Relaxed structures: I4/mmm NbPd3(001) on Fm-3m Ag(100)

5 cells of NbPd3(001) on 9 of Ag(100), with [2-10] along [011]; the film is strained by −0.6% and −0.6% in the plane and +0.7% along its normal. The learned potential PET-MAD placed the film on the substrate, for up to three pairs of terminations. DFT then relaxed up to 6 Å on each side of the interface, with the rest of the substrate held and the rest of the film rigid, and the same atoms of each slab alone.

The interface (54 Ag, 15 Nb and 45 Pd atoms), relaxed in r2SCAN+rVV10:
114
Lattice="8.6606 0 0 0 8.6606 0 0 0 35.84" pbc="T T F"
Ag 1.441 1.445 6.679
Ag 4.328 1.445 6.679
Ag 7.215 1.445 6.679
Ag 1.441 4.332 6.679
Ag 4.328 4.332 6.679
Ag 7.215 4.332 6.679
Ag 1.441 7.219 6.679
Ag 4.328 7.219 6.679
Ag 7.215 7.219 6.679
Ag 2.885 0 8.687
Ag 5.772 0 8.687
Ag 8.659 0 8.687
Ag 2.885 2.887 8.687
Ag 5.772 2.887 8.687
Ag 8.659 2.887 8.687
Ag 2.885 5.774 8.687
Ag 5.772 5.774 8.687
Ag 8.659 5.774 8.687
Ag 1.444 1.445 10.733
Ag 4.331 1.445 10.733
Ag 7.218 1.445 10.733
Ag 1.444 4.332 10.733
Ag 4.331 4.332 10.733
Ag 7.218 4.332 10.733
Ag 1.444 7.219 10.733
Ag 4.331 7.219 10.733
Ag 7.218 7.219 10.733
Ag 2.871 2.933 12.742
Ag 5.751 5.743 12.738
Ag 0.029 5.805 12.736
Ag 2.904 8.621 12.74
Ag 0.045 0.059 12.806
Ag 5.73 2.828 12.806
Ag 8.61 2.917 12.787
Ag 2.89 5.777 12.848
Ag 5.827 8.632 12.792
Ag 4.287 1.284 14.715
Ag 1.48 1.611 14.713
Ag 7.071 4.352 14.71
Ag 7.374 7.189 14.71
Ag 4.17 4.162 14.922
Ag 1.271 4.509 14.894
Ag 4.515 7.046 14.896
Ag 1.617 7.393 14.925
Ag 7.219 1.439 15.033
Ag 0.603 0.494 17.008
Ag 5.2 2.394 17.002
Ag 2.319 2.941 17.009
Ag 8.151 3.447 16.98
Ag 5.731 5.212 17
Ag 2.896 5.775 16.978
Ag 0.062 6.335 17
Ag 6.309 8.092 16.987
Ag 3.484 8.607 17.018
Pd 3.881 4.051 19.021
Pd 1.913 7.495 19.023
Pd 5.461 0.677 19.187
Pd 0.332 2.214 19.189
Pd 7.227 5.776 19.202
Nb 1.187 4.812 19.258
Nb 4.608 6.736 19.26
Nb 2.896 1.446 19.368
Nb 6.476 3.216 19.353
Nb 7.98 8.335 19.356
Pd 1.164 0.551 21.223
Pd 4.631 2.339 21.222
Pd 2.05 3.185 21.228
Pd 5.482 4.923 21.196
Pd 2.897 5.775 21.151
Pd 0.313 6.626 21.196
Pd 3.744 8.365 21.227
Pd 7.227 1.445 21.252
Pd 8.122 4.042 21.255
Pd 6.333 7.509 21.255
Pd 2.897 1.444 23.241
Pd 6.359 3.188 23.244
Pd 1.182 4.918 23.245
Pd 4.612 6.632 23.245
Pd 8.096 8.362 23.244
Nb 5.487 0.584 23.292
Nb 0.307 2.305 23.292
Nb 3.767 4.052 23.281
Nb 7.228 5.775 23.279
Nb 2.028 7.498 23.281
Pd 1.165 0.578 25.248
Pd 7.228 1.445 25.247
Pd 4.629 2.31 25.248
Pd 2.032 3.177 25.247
Pd 8.093 4.043 25.248
Pd 5.496 4.909 25.247
Pd 2.897 5.775 25.248
Pd 0.299 6.641 25.247
Pd 6.361 7.507 25.248
Pd 3.764 8.373 25.247
Pd 5.494 0.58 27.266
Nb 2.9 1.447 27.282
Pd 0.297 2.312 27.266
Nb 6.364 3.179 27.282
Pd 3.761 4.044 27.266
Nb 1.168 4.911 27.282
Pd 7.226 5.776 27.266
Nb 4.632 6.643 27.282
Pd 2.029 7.508 27.266
Nb 8.096 8.375 27.282
Pd 1.166 0.58 29.147
Pd 7.228 1.446 29.147
Pd 4.63 2.312 29.147
Pd 2.032 3.178 29.147
Pd 8.095 4.044 29.147
Pd 5.496 4.91 29.147
Pd 2.898 5.776 29.147
Pd 0.3 6.642 29.147
Pd 6.362 7.509 29.147
Pd 3.764 8.374 29.147

The strained slab of I4/mmm NbPd3(001) alone (15 Nb and 45 Pd atoms), relaxed in r2SCAN+rVV10:
60
Lattice="8.6606 0 0 0 8.6606 0 0 0 23.04" pbc="T T F"
Pd 5.494 0.58 6.558
Nb 2.899 1.443 6.616
Pd 0.297 2.312 6.558
Nb 6.363 3.175 6.616
Pd 3.761 4.045 6.558
Nb 1.167 4.907 6.616
Pd 7.226 5.777 6.558
Nb 4.631 6.639 6.616
Pd 2.029 7.509 6.558
Nb 8.095 8.371 6.616
Pd 1.165 0.579 8.566
Pd 7.228 1.444 8.566
Pd 4.63 2.311 8.566
Pd 2.031 3.176 8.566
Pd 8.094 4.043 8.566
Pd 5.496 4.909 8.566
Pd 2.897 5.775 8.566
Pd 0.299 6.641 8.566
Pd 6.362 7.507 8.566
Pd 3.764 8.373 8.566
Nb 5.496 0.578 10.603
Pd 2.897 1.444 10.59
Nb 0.299 2.31 10.603
Pd 6.361 3.176 10.59
Nb 3.764 4.042 10.603
Pd 1.165 4.909 10.59
Nb 7.228 5.774 10.603
Pd 4.629 6.641 10.59
Nb 2.031 7.507 10.603
Pd 8.094 8.373 10.59
Pd 1.165 0.578 12.579
Pd 7.228 1.444 12.579
Pd 4.629 2.31 12.579
Pd 2.032 3.176 12.579
Pd 8.094 4.042 12.579
Pd 5.496 4.909 12.579
Pd 2.897 5.774 12.579
Pd 0.3 6.641 12.579
Pd 6.361 7.506 12.579
Pd 3.764 8.373 12.579
Pd 5.494 0.579 14.597
Nb 2.9 1.446 14.613
Pd 0.297 2.312 14.597
Nb 6.364 3.178 14.613
Pd 3.762 4.044 14.597
Nb 1.168 4.91 14.613
Pd 7.226 5.776 14.597
Nb 4.632 6.642 14.613
Pd 2.03 7.508 14.597
Nb 8.097 8.375 14.613
Pd 1.167 0.58 16.478
Pd 7.229 1.445 16.478
Pd 4.631 2.312 16.478
Pd 2.032 3.177 16.478
Pd 8.095 4.044 16.478
Pd 5.497 4.909 16.478
Pd 2.899 5.776 16.478
Pd 0.3 6.641 16.478
Pd 6.363 7.508 16.478
Pd 3.764 8.374 16.478

The interface (54 Ag, 15 Nb and 45 Pd atoms), relaxed in r2SCAN+rVV10:
114
Lattice="8.6606 0 0 0 8.6606 0 0 0 35.84" pbc="T T F"
Ag 1.441 1.445 6.689
Ag 4.328 1.445 6.689
Ag 7.215 1.445 6.689
Ag 1.441 4.332 6.689
Ag 4.328 4.332 6.689
Ag 7.215 4.332 6.689
Ag 1.441 7.219 6.689
Ag 4.328 7.219 6.689
Ag 7.215 7.219 6.689
Ag 2.885 0 8.697
Ag 5.772 0 8.697
Ag 8.659 0 8.697
Ag 2.885 2.887 8.697
Ag 5.772 2.887 8.697
Ag 8.659 2.887 8.697
Ag 2.885 5.774 8.697
Ag 5.772 5.774 8.697
Ag 8.659 5.774 8.697
Ag 1.444 1.445 10.743
Ag 4.331 1.445 10.743
Ag 7.218 1.445 10.743
Ag 1.444 4.332 10.743
Ag 4.331 4.332 10.743
Ag 7.218 4.332 10.743
Ag 1.444 7.219 10.743
Ag 4.331 7.219 10.743
Ag 7.218 7.219 10.743
Ag 2.861 0.037 12.759
Ag 8.609 0.032 12.819
Ag 0.039 2.913 12.758
Ag 5.744 2.86 12.759
Ag 2.913 5.742 12.757
Ag 5.826 5.743 12.825
Ag 0.032 5.827 12.822
Ag 5.744 8.607 12.824
Ag 2.892 2.89 12.877
Ag 7.088 1.462 14.727
Ag 7.359 4.305 14.726
Ag 4.303 7.083 14.728
Ag 1.46 7.356 14.726
Ag 4.17 1.279 14.929
Ag 1.286 1.613 14.93
Ag 4.505 4.162 14.932
Ag 1.62 4.5 14.933
Ag 7.22 7.208 15.133
Ag 2.355 0.043 16.962
Ag 8.165 0.6 17.03
Ag 5.737 2.328 16.97
Ag 2.896 2.886 17.015
Ag 0.056 3.43 16.964
Ag 6.298 5.151 17.041
Ag 3.457 5.724 16.974
Ag 0.63 6.28 17.039
Ag 5.181 8.146 17.03
Pd 3.831 1.166 19.105
Pd 1.178 1.952 19.105
Pd 4.617 3.819 19.105
Pd 1.963 4.605 19.106
Pd 6.423 0.304 19.229
Pd 7.229 2.888 19.205
Pd 8.034 5.469 19.232
Pd 5.48 6.411 19.23
Pd 2.897 7.217 19.205
Pd 0.315 8.022 19.232
Pd 2.898 2.886 21.024
Nb 2.047 0.293 21.071
Pd 8.131 1.165 21.095
Nb 5.491 2.035 21.071
Nb 0.305 3.736 21.072
Pd 6.324 4.609 21.096
Nb 3.748 5.479 21.07
Pd 1.176 6.313 21.096
Nb 7.228 7.216 21.108
Pd 4.62 8.121 21.095
Pd 6.363 0.295 23.121
Pd 3.762 1.162 23.12
Pd 1.174 2.022 23.12
Pd 7.228 2.886 23.121
Pd 4.622 3.749 23.12
Pd 2.035 4.61 23.12
Pd 8.093 5.477 23.121
Pd 5.489 6.352 23.121
Pd 2.898 7.216 23.121
Pd 0.307 8.082 23.121
Pd 2.034 0.289 25.123
Nb 8.093 1.154 25.081
Pd 5.498 2.021 25.123
Nb 2.896 2.886 25.081
Pd 0.302 3.753 25.123
Nb 6.361 4.618 25.081
Pd 3.766 5.485 25.123
Nb 1.164 6.35 25.081
Pd 7.23 7.217 25.123
Nb 4.629 8.082 25.081
Pd 6.364 0.288 27.136
Pd 3.767 1.154 27.135
Pd 1.168 2.02 27.136
Pd 7.231 2.886 27.135
Pd 4.632 3.752 27.136
Pd 2.035 4.619 27.135
Pd 8.097 5.484 27.136
Pd 5.499 6.351 27.135
Pd 2.9 7.216 27.136
Pd 0.303 8.083 27.135
Nb 2.036 0.287 29.074
Pd 8.094 1.157 29.121
Nb 5.5 2.019 29.074
Pd 2.897 2.889 29.121
Nb 0.304 3.751 29.074
Pd 6.362 4.621 29.121
Nb 3.768 5.483 29.074
Pd 1.165 6.353 29.121
Nb 7.232 7.215 29.074
Pd 4.629 8.085 29.121

The strained slab of I4/mmm NbPd3(001) alone (15 Nb and 45 Pd atoms), relaxed in r2SCAN+rVV10:
60
Lattice="8.6606 0 0 0 8.6606 0 0 0 23.04" pbc="T T F"
Pd 6.362 0.289 6.569
Pd 3.764 1.155 6.569
Pd 1.166 2.021 6.569
Pd 7.229 2.887 6.569
Pd 4.63 3.753 6.569
Pd 2.032 4.619 6.569
Pd 8.095 5.485 6.569
Pd 5.496 6.351 6.569
Pd 2.898 7.217 6.569
Pd 0.3 8.084 6.569
Nb 2.032 0.289 8.444
Pd 8.094 1.155 8.428
Nb 5.496 2.021 8.444
Pd 2.898 2.887 8.428
Nb 0.3 3.753 8.444
Pd 6.362 4.619 8.428
Nb 3.764 5.485 8.444
Pd 1.166 6.351 8.428
Nb 7.229 7.217 8.444
Pd 4.63 8.084 8.428
Pd 6.362 0.288 10.476
Pd 3.764 1.155 10.476
Pd 1.166 2.021 10.476
Pd 7.228 2.887 10.476
Pd 4.63 3.753 10.476
Pd 2.032 4.619 10.476
Pd 8.094 5.485 10.476
Pd 5.496 6.351 10.476
Pd 2.898 7.217 10.476
Pd 0.3 8.083 10.476
Nb 8.093 1.154 12.437
Nb 2.896 2.886 12.437
Nb 6.361 4.618 12.437
Nb 1.164 6.35 12.437
Nb 4.628 8.082 12.437
Pd 2.034 0.289 12.479
Pd 5.498 2.021 12.479
Pd 0.302 3.753 12.479
Pd 3.766 5.485 12.479
Pd 7.23 7.218 12.479
Pd 6.364 0.288 14.493
Pd 3.767 1.155 14.492
Pd 1.168 2.02 14.493
Pd 7.231 2.887 14.492
Pd 4.632 3.752 14.493
Pd 2.035 4.619 14.492
Pd 8.097 5.484 14.493
Pd 5.499 6.351 14.492
Pd 2.9 7.217 14.493
Pd 0.302 8.083 14.492
Nb 2.035 0.287 16.43
Nb 5.5 2.019 16.43
Nb 0.303 3.752 16.43
Nb 3.768 5.484 16.43
Nb 7.232 7.216 16.43
Pd 8.093 1.157 16.477
Pd 2.897 2.889 16.477
Pd 6.361 4.621 16.477
Pd 1.165 6.353 16.477
Pd 4.629 8.085 16.477
